Relaxed structures: P3121 IrGe4(0001) on Pm-3m TbMg(111)

3 cells of IrGe4(0001) on 4 of TbMg(111), with [01-10] along [10-1]; the film is strained by −0.3% and −0.3% in the plane and +0.2% along its normal. The learned potential PET-MAD placed the film on the substrate, for up to three pairs of terminations. DFT then relaxed up to 6 Å on each side of the interface, with the rest of the substrate held and the rest of the film rigid, and the same atoms of each slab alone.

The interface (60 Ge, 15 Ir, 24 Mg and 24 Tb atoms), relaxed in r2SCAN+rVV10:
123
Lattice="10.7155 0 0 -5.3577 9.2799 0 0 0 40.32" pbc="T T F"
Mg 0 3.088 7.379
Mg 5.358 3.088 7.379
Mg -2.679 7.729 7.379
Mg 2.679 7.729 7.379
Tb 2.679 1.54 8.419
Tb 8.036 1.54 8.419
Tb 0 6.18 8.419
Tb 5.357 6.18 8.419
Mg 2.679 4.634 9.189
Mg 8.037 4.634 9.189
Mg 0 9.274 9.189
Mg 5.358 9.274 9.189
Tb -0.001 3.09 10.427
Tb 5.356 3.09 10.427
Tb -2.68 7.73 10.427
Tb 2.677 7.73 10.427
Mg 2.682 1.546 11.6
Mg 8.04 1.546 11.6
Mg 0.003 6.186 11.6
Mg 5.361 6.186 11.6
Tb 0 0 12.617
Tb 5.358 0 12.617
Tb -2.679 4.64 12.617
Tb 2.679 4.64 12.617
Mg 0 3.093 13.711
Mg 5.358 3.093 13.711
Mg -2.679 7.733 13.711
Mg 2.679 7.733 13.711
Tb 7.995 1.538 14.735
Tb -0.026 6.231 14.814
Tb 2.729 1.514 14.87
Tb 5.451 6.189 14.95
Mg -0.027 9.275 15.95
Mg -2.626 4.618 16.04
Mg 2.767 4.746 16.007
Mg -5.337 9.265 16.081
Tb 0.187 3.086 16.634
Tb 2.652 7.831 16.806
Tb 5.324 3.037 17.01
Tb -2.596 7.798 17.453
Mg 8.37 1.718 17.823
Mg 0.201 5.946 18.162
Mg 5.013 6.12 18.313
Mg 2.545 1.76 18.462
Ge -0.216 3.11 19.227
Tb 6.053 0.18 19.336
Tb 7.629 4.378 19.407
Ge 2.629 7.016 19.52
Ge 4.707 3.655 19.831
Tb 4.876 9.258 19.806
Ge -1.569 6.857 20.08
Ge -3.172 8.915 20.518
Tb 2.013 4.319 20.661
Ge 7.973 1.66 20.754
Ir 4.444 6.091 21.16
Ge 0.692 6.967 21.448
Ir -0.931 8.9 21.429
Ir -0.862 2.988 21.535
Ge 3.57 1.942 21.621
Ge -2.107 5.056 21.913
Ge 3.045 8.075 21.874
Ge 6.142 4.598 22.259
Ge 0.919 1.476 22.378
Ge 6.157 7.406 22.47
Ge 6.227 0.978 22.552
Ge 0.538 4.329 23.049
Ge 3.543 5.257 23.371
Ge 8.983 2.118 23.648
Ge -1.677 8.296 23.67
Ir 2.539 2.983 23.816
Ir -2.9 6.094 23.964
Ir 2.579 9.155 24.022
Ge 5.109 2.846 24.097
Ge 5.082 8.964 24.235
Ge -0.546 5.852 24.546
Ge 5.714 5.323 25.147
Ge 0.467 8.373 25.11
Ge 2.889 0.847 25.219
Ge 0.44 2.18 25.161
Ge 8.196 3.904 25.247
Ge 2.887 6.969 25.198
Ge 7.578 1.062 26.117
Ge 2.22 4.155 26.117
Ge -3.138 7.249 26.117
Ir 0.816 0.053 26.517
Ir 6.174 3.146 26.517
Ir 0.816 6.24 26.517
Ge 4.775 1.064 26.914
Ge -0.583 4.157 26.914
Ge 4.775 7.251 26.914
Ge 9.478 0.812 27.809
Ge 1.249 2.249 27.826
Ge 4.12 3.906 27.809
Ge 6.607 5.343 27.826
Ge -1.237 6.999 27.809
Ge 1.249 8.436 27.826
Ge 7.34 2.775 28.754
Ge 1.982 5.868 28.754
Ge -3.376 8.961 28.754
Ir -0.881 2.963 29.096
Ir 4.476 6.056 29.096
Ir -0.881 9.149 29.096
Ge 3.453 2.127 29.523
Ge -1.905 5.221 29.523
Ge 3.453 8.314 29.523
Ge 0.794 1.404 30.396
Ge 6.152 4.497 30.396
Ge 0.794 7.59 30.396
Ge 6.159 1.267 30.466
Ge 0.801 4.36 30.466
Ge 6.159 7.454 30.466
Ge 9.122 1.982 31.425
Ge 3.764 5.075 31.425
Ge -1.594 8.169 31.425
Ir 2.469 2.922 31.58
Ir -2.889 6.015 31.58
Ir 2.469 9.108 31.58
Ge 4.861 2.676 32.22
Ge -0.497 5.769 32.22
Ge 4.861 8.863 32.22
Ge 0.709 1.83 32.942
Ge 6.067 4.923 32.942
Ge 0.709 8.017 32.942

The strained slab of P3121 IrGe4(0001) alone (60 Ge and 15 Ir atoms), relaxed in r2SCAN+rVV10:
75
Lattice="10.7155 0 0 -5.3577 9.2799 0 0 0 25.92" pbc="T T F"
Ge -0.403 0.837 6.649
Ge 4.955 3.931 6.649
Ge -0.403 7.024 6.649
Ge 7.344 2.904 7.278
Ge 1.986 5.998 7.279
Ge -3.371 9.091 7.278
Ir -0.951 2.954 7.789
Ir 4.407 6.048 7.789
Ir -0.951 9.141 7.789
Ge 3.689 2.186 8.111
Ge -1.669 5.279 8.111
Ge 3.689 8.372 8.111
Ge 6.225 1.274 8.838
Ge 0.867 4.367 8.838
Ge 6.225 7.46 8.838
Ge 0.901 1.602 8.865
Ge 6.258 4.695 8.865
Ge 0.901 7.789 8.865
Ge 8.931 2.185 9.904
Ge 3.574 5.278 9.904
Ge -1.784 8.371 9.904
Ir 2.526 3.022 10.244
Ir -2.832 6.115 10.244
Ir 2.526 9.208 10.244
Ge 5.059 2.909 10.589
Ge -0.299 6.003 10.589
Ge 5.059 9.096 10.589
Ge 0.415 2.287 11.527
Ge 5.773 5.381 11.527
Ge 0.415 8.474 11.527
Ge 2.893 0.893 11.577
Ge 8.25 3.986 11.577
Ge 2.893 7.079 11.577
Ge 7.598 1.112 12.448
Ge 2.24 4.205 12.448
Ge -3.117 7.298 12.448
Ir 0.837 0.102 12.848
Ir 6.194 3.196 12.848
Ir 0.836 6.289 12.848
Ge 4.796 1.113 13.246
Ge -0.562 4.207 13.246
Ge 4.796 7.3 13.246
Ge 9.498 0.862 14.141
Ge 4.141 3.955 14.141
Ge -1.217 7.048 14.141
Ge 1.27 2.299 14.157
Ge 6.628 5.392 14.157
Ge 1.27 8.485 14.157
Ge 7.36 2.824 15.086
Ge 2.003 5.917 15.086
Ge -3.355 9.011 15.086
Ir -0.861 3.012 15.428
Ir 4.497 6.105 15.428
Ir -0.861 9.199 15.428
Ge 3.474 2.177 15.855
Ge -1.884 5.27 15.855
Ge 3.474 8.363 15.855
Ge 0.815 1.453 16.728
Ge 6.173 4.546 16.728
Ge 0.815 7.64 16.728
Ge 6.179 1.316 16.797
Ge 0.821 4.41 16.797
Ge 6.179 7.503 16.797
Ge 9.142 2.031 17.756
Ge 3.785 5.125 17.756
Ge -1.573 8.218 17.756
Ir 2.489 2.971 17.912
Ir -2.868 6.064 17.912
Ir 2.49 9.158 17.912
Ge 4.881 2.725 18.552
Ge -0.476 5.819 18.552
Ge 4.881 8.912 18.552
Ge 0.73 1.879 19.273
Ge 6.087 4.973 19.273
Ge 0.729 8.066 19.273

The interface (60 Ge, 15 Ir, 24 Mg and 24 Tb atoms), relaxed in r2SCAN+rVV10:
123
Lattice="10.7155 0 0 -5.3577 9.2799 0 0 0 38.4" pbc="T T F"
Mg 0 3.088 6.553
Mg 5.358 3.088 6.553
Mg -2.679 7.729 6.553
Mg 2.679 7.729 6.553
Tb 2.679 1.54 7.593
Tb 8.036 1.54 7.593
Tb 0 6.18 7.593
Tb 5.357 6.18 7.593
Mg 2.679 4.634 8.362
Mg 8.037 4.634 8.362
Mg 0 9.274 8.362
Mg 5.358 9.274 8.362
Tb -0.001 3.09 9.6
Tb 5.356 3.09 9.6
Tb -2.68 7.73 9.6
Tb 2.677 7.73 9.6
Mg 2.682 1.546 10.773
Mg 8.04 1.546 10.773
Mg 0.003 6.186 10.773
Mg 5.361 6.186 10.773
Tb 0 0 11.791
Tb 5.358 0 11.791
Tb -2.679 4.64 11.791
Tb 2.679 4.64 11.791
Mg 0 3.093 12.884
Mg 5.358 3.093 12.884
Mg -2.679 7.733 12.884
Mg 2.679 7.733 12.884
Tb 0.005 6.127 13.946
Tb 5.395 6.118 13.973
Tb 2.73 1.589 14.086
Tb 8.013 1.646 14.053
Mg 0.017 0.021 14.987
Mg -2.655 4.729 15.051
Mg 2.682 4.667 15.096
Mg -0.036 9.236 15.291
Tb 2.817 7.794 15.838
Tb 0.066 2.931 16.239
Tb 5.398 3.083 16.199
Tb -2.886 7.875 16.365
Mg 0.021 6.531 17.022
Mg 5.231 6.041 17.268
Mg 7.925 1.479 17.596
Mg 2.944 1.501 17.698
Tb -2.326 4.68 18.228
Ge 1.988 7.973 18.338
Tb 2.265 4.755 18.462
Ge -3.629 7.137 18.951
Ge 0.62 2.064 19.054
Ge 4.833 3.48 19.056
Tb 4.634 8.741 19.176
Ge -0.479 6.247 19.741
Tb 5.508 0.467 19.805
Ir 2.027 0.084 19.913
Ir 7.068 3.042 20.033
Ir 1.869 6.628 20.348
Ge 6.133 5.373 20.474
Ge 9.267 1.989 20.662
Ge 3.481 4.899 21.234
Ge -1.733 7.895 21.225
Ge -1.901 4.558 21.268
Ge 3.225 1.484 21.48
Ge 3.473 7.908 21.668
Ge -4.656 8.689 21.991
Ge 6.258 2.346 22.261
Ge 0.816 5.489 22.27
Ir 5.159 6.293 22.634
Ir 5.012 0.188 22.723
Ir -0.293 3.27 22.655
Ge -3.027 6.286 22.87
Ge 2.178 3.127 22.99
Ge 2.054 9.205 23.145
Ge 8.353 2.404 23.795
Ge 0.095 1.081 23.86
Ge 5.479 4.129 23.907
Ge 3.02 5.576 23.908
Ge 0.061 7.277 23.934
Ge -2.434 8.7 23.921
Ge -0.581 4.414 24.837
Ge 4.85 7.536 24.804
Ge 4.809 1.377 24.864
Ir 8.748 0.29 25.208
Ir 3.39 3.384 25.208
Ir -1.968 6.477 25.208
Ge 1.991 1.302 25.606
Ge 7.349 4.395 25.606
Ge 1.991 7.488 25.606
Ge 6.702 1.044 26.51
Ge 9.21 2.517 26.502
Ge 1.344 4.137 26.51
Ge 3.852 5.611 26.502
Ge -4.014 7.23 26.51
Ge -1.505 8.704 26.502
Ge 4.544 3.057 27.451
Ge -0.813 6.15 27.451
Ge 4.544 9.243 27.451
Ir 1.71 0.101 27.786
Ir 7.067 3.194 27.786
Ir 1.71 6.287 27.786
Ge 0.687 2.352 28.195
Ge 6.045 5.445 28.195
Ge 0.687 8.538 28.195
Ge 8.729 1.746 29.126
Ge 3.371 4.84 29.126
Ge -1.987 7.933 29.126
Ge 3.396 1.52 29.179
Ge -1.962 4.614 29.179
Ge 3.396 7.707 29.179
Ge 6.14 2.263 30.01
Ge 0.782 5.356 30.01
Ge -4.575 8.449 30.01
Ir 5.096 0.031 30.279
Ir -0.262 3.124 30.279
Ir 5.096 6.218 30.279
Ge 2.186 3.006 30.929
Ge -3.172 6.099 30.929
Ge 2.186 9.193 30.929
Ge 0.649 1.062 31.822
Ge 6.007 4.155 31.822
Ge 0.65 7.248 31.822
Ge 8.804 2.077 31.872
Ge 3.447 5.171 31.872
Ge -1.911 8.264 31.872

The strained slab of P3121 IrGe4(0001) alone (60 Ge and 15 Ir atoms), relaxed in r2SCAN+rVV10:
75
Lattice="10.7155 0 0 -5.3577 9.2799 0 0 0 25.92" pbc="T T F"
Ge 2.681 8.32 6.422
Ge -0.617 5.773 7.012
Ge 4.62 3.017 7.391
Ge -2.503 7.382 7.361
Ge 8.389 1.243 7.536
Ir 6.972 3.226 7.704
Ir 1.665 6.556 7.684
Ir 1.692 0.183 7.778
Ge 6.455 5.593 8.101
Ge 0.003 1.763 8.345
Ge -0.076 8.066 8.358
Ge 3.454 5.007 8.524
Ge -1.877 4.372 8.834
Ge 3.361 1.412 8.906
Ge 3.348 7.9 9.005
Ge 6.255 2.359 9.808
Ge 0.916 5.435 9.794
Ge -4.429 8.558 9.835
Ir 5.07 6.376 10.081
Ir 5.096 0.19 10.259
Ir -0.199 3.262 10.258
Ge 2.27 3.044 10.486
Ge -3.138 6.051 10.554
Ge 2.165 9.278 10.621
Ge 8.398 2.464 11.327
Ge -2.356 8.627 11.336
Ge 5.476 4.179 11.409
Ge 3.019 5.548 11.359
Ge 0.115 1.071 11.466
Ge 0.104 7.257 11.457
Ge 4.815 7.521 12.343
Ge 4.813 1.355 12.416
Ge -0.533 4.442 12.41
Ir 8.77 0.301 12.74
Ir 3.413 3.395 12.74
Ir -1.945 6.488 12.74
Ge 2.014 1.312 13.138
Ge 7.372 4.405 13.138
Ge 2.014 7.499 13.138
Ge 6.724 1.054 14.042
Ge 9.233 2.528 14.034
Ge 1.367 4.148 14.042
Ge 3.875 5.621 14.034
Ge -3.991 7.241 14.042
Ge -1.483 8.715 14.034
Ge 4.567 3.067 14.983
Ge -0.791 6.161 14.983
Ge 4.567 9.254 14.983
Ir 1.732 0.111 15.318
Ir 7.09 3.205 15.318
Ir 1.732 6.298 15.318
Ge 0.71 2.362 15.727
Ge 6.067 5.456 15.727
Ge 0.71 8.549 15.727
Ge 3.418 1.531 16.711
Ge 8.751 1.757 16.658
Ge -1.94 4.624 16.711
Ge 3.393 4.85 16.658
Ge 3.418 7.718 16.711
Ge -1.964 7.944 16.658
Ge 6.163 2.273 17.542
Ge 0.805 5.367 17.542
Ge -4.553 8.46 17.542
Ir 5.119 0.042 17.811
Ir -0.239 3.135 17.811
Ir 5.119 6.228 17.811
Ge 2.209 3.017 18.461
Ge -3.149 6.11 18.461
Ge 2.209 9.203 18.461
Ge 0.672 1.072 19.354
Ge 8.827 2.088 19.404
Ge 6.03 4.165 19.354
Ge 3.469 5.181 19.404
Ge 0.672 7.259 19.354
Ge -1.888 8.275 19.404

The interface (60 Ge, 15 Ir, 24 Mg and 24 Tb atoms), relaxed in r2SCAN+rVV10:
123
Lattice="10.7155 0 0 -5.3577 9.2799 0 0 0 38.4" pbc="T T F"
Mg 0 3.088 6.698
Mg 5.358 3.088 6.698
Mg -2.679 7.729 6.698
Mg 2.679 7.729 6.698
Tb 2.679 1.54 7.738
Tb 8.036 1.54 7.738
Tb 0 6.18 7.738
Tb 5.357 6.18 7.738
Mg 2.679 4.634 8.508
Mg 8.037 4.634 8.508
Mg 0 9.274 8.508
Mg 5.358 9.274 8.508
Tb -0.001 3.09 9.746
Tb 5.356 3.09 9.746
Tb -2.68 7.73 9.746
Tb 2.677 7.73 9.746
Mg 2.682 1.546 10.919
Mg 8.04 1.546 10.919
Mg 0.003 6.186 10.919
Mg 5.361 6.186 10.919
Tb 0 0 11.936
Tb 5.358 0 11.936
Tb -2.679 4.64 11.936
Tb 2.679 4.64 11.936
Mg 0 3.093 13.03
Mg 5.358 3.093 13.03
Mg -2.679 7.733 13.03
Mg 2.679 7.733 13.03
Tb 2.649 1.531 14.019
Tb 8.068 1.521 14.225
Tb 0.02 6.189 14.183
Tb 5.311 6.223 14.152
Mg 2.611 4.578 15.12
Mg 0.038 0.057 15.411
Mg -2.687 4.667 15.352
Mg 0.016 9.278 15.387
Tb 5.348 3.118 16.062
Tb -2.668 7.729 16.123
Tb 2.794 7.704 16.536
Tb -0.146 3.139 16.663
Mg 2.691 1.621 17.066
Mg 5.591 6.062 17.399
Mg -0.123 6.367 17.533
Mg 7.607 1.441 17.616
Tb 2.72 4.597 18.258
Ge 5.059 3.005 18.71
Ge -2.497 7.03 18.778
Tb -4.787 9.039 18.936
Tb 4.533 0.233 19.157
Tb 7.713 4.239 19.243
Ge -0.061 4.311 19.357
Ge 3.916 6.932 19.458
Ge 1.931 8.505 19.474
Ge 1.854 2.193 19.737
Ge 7.978 1.663 20.418
Ir 3.956 2.875 20.963
Ge 2.692 5.016 20.975
Ir -1.268 5.964 20.971
Ge -2.701 8.02 20.988
Ir 3.949 8.938 21.053
Ge 5.549 4.893 21.302
Ge -0.081 1.763 21.372
Ge 0.223 7.931 21.421
Ge -1.802 3.747 22.106
Ge 3.732 0.686 22.168
Ge 6.099 2.072 22.15
Ge 0.64 5.219 22.41
Ge 3.633 6.827 22.381
Ge -4.727 8.257 22.362
Ge 8.185 0.152 23.219
Ge 2.847 3.18 23.207
Ge -2.494 6.29 23.186
Ir 0.333 2.995 23.555
Ir 5.734 6.088 23.595
Ir 0.371 9.21 23.595
Ge 1.494 0.764 23.934
Ge 6.862 3.831 23.907
Ge 1.457 6.973 24.027
Ge 4.022 1.421 24.878
Ge 9.402 1.606 24.886
Ge -1.335 4.515 24.878
Ge 4.044 4.699 24.886
Ge 4.022 7.608 24.878
Ge -1.313 7.792 24.886
Ge 6.625 0.751 25.78
Ge 1.267 3.844 25.78
Ge 6.625 6.937 25.78
Ir 7.732 3.006 26.184
Ir 2.374 6.1 26.184
Ir -2.983 9.193 26.184
Ge 10.581 0.077 26.573
Ge 5.223 3.17 26.573
Ge -0.135 6.264 26.573
Ge 2.014 2.074 27.47
Ge 7.372 5.167 27.47
Ge 2.014 8.261 27.47
Ge 4.454 0.642 27.562
Ge -0.904 3.735 27.562
Ge 4.454 6.828 27.562
Ge 8.037 1.873 28.438
Ge 2.679 4.966 28.438
Ge -2.679 8.06 28.438
Ir 4.046 2.843 28.748
Ir -1.312 5.936 28.748
Ir 4.046 9.03 28.748
Ge 0.126 1.79 29.124
Ge 5.483 4.883 29.124
Ge 0.126 7.976 29.124
Ge 6.087 2.089 30.054
Ge 0.729 5.182 30.054
Ge -4.629 8.275 30.054
Ge 3.58 0.61 30.396
Ge -1.778 3.704 30.396
Ge 3.58 6.797 30.396
Ge 2.822 3.086 30.905
Ge -2.536 6.179 30.905
Ge 2.822 9.273 30.905
Ir 0.427 2.997 31.149
Ir 5.785 6.091 31.149
Ir 0.427 9.184 31.149
Ge 1.319 0.806 31.732
Ge 6.677 3.899 31.732
Ge 1.319 6.992 31.732

The strained slab of P3121 IrGe4(0001) alone (60 Ge and 15 Ir atoms), relaxed in r2SCAN+rVV10:
75
Lattice="10.7155 0 0 -5.3577 9.2799 0 0 0 25.6" pbc="T T F"
Ge 3.533 7.139 6.636
Ge 5.909 1.977 6.77
Ge 1.576 8.778 6.869
Ge 0.18 4.297 7.059
Ge 7.491 4.83 7.116
Ge 2.416 1.236 7.215
Ge 2.687 4.758 7.644
Ge -2.776 7.91 7.784
Ge 8.105 1.825 8.015
Ir 4.072 2.768 8.273
Ir -1.329 5.861 8.302
Ir 3.893 8.979 8.296
Ge 0.158 1.867 8.367
Ge 5.455 4.811 8.639
Ge 0.031 7.928 8.617
Ge 3.578 6.708 9.399
Ge 3.596 0.507 9.461
Ge -1.759 3.716 9.507
Ge -4.724 8.219 9.453
Ge 6.039 2.016 9.641
Ge 0.755 5.129 9.577
Ge 8.155 0.082 10.448
Ge 2.838 3.158 10.402
Ge -2.588 6.37 10.375
Ir 0.346 2.95 10.81
Ir 5.657 6.08 10.836
Ir 0.305 9.145 10.85
Ge 1.463 0.713 11.135
Ge 6.834 3.873 11.185
Ge 1.479 6.929 11.167
Ge 3.983 1.396 12.106
Ge 9.363 1.58 12.114
Ge -1.375 4.489 12.106
Ge 4.005 4.673 12.114
Ge 3.983 7.582 12.106
Ge -1.353 7.767 12.114
Ge 6.585 0.725 13.008
Ge 1.227 3.818 13.008
Ge 6.585 6.912 13.008
Ir 7.692 2.981 13.412
Ir 2.335 6.074 13.412
Ir -3.023 9.167 13.412
Ge 10.541 0.051 13.801
Ge 5.183 3.145 13.801
Ge -0.175 6.238 13.801
Ge 1.974 2.048 14.698
Ge 7.332 5.141 14.698
Ge 1.974 8.235 14.698
Ge 4.414 0.616 14.791
Ge -0.944 3.709 14.791
Ge 4.414 6.803 14.791
Ge 7.997 1.847 15.666
Ge 2.639 4.941 15.666
Ge -2.718 8.034 15.666
Ir 4.006 2.817 15.976
Ir -1.352 5.911 15.976
Ir 4.006 9.004 15.976
Ge 0.086 1.764 16.352
Ge 5.444 4.857 16.352
Ge 0.086 7.95 16.352
Ge 6.047 2.063 17.282
Ge 0.689 5.156 17.282
Ge -4.669 8.25 17.282
Ge 3.541 0.585 17.624
Ge -1.817 3.678 17.624
Ge 3.541 6.771 17.624
Ge 2.782 3.06 18.133
Ge -2.576 6.154 18.133
Ge 2.782 9.247 18.133
Ir 0.387 2.972 18.378
Ir 5.745 6.065 18.378
Ir 0.387 9.158 18.378
Ge 1.279 0.78 18.96
Ge 6.637 3.873 18.96
Ge 1.279 6.966 18.96
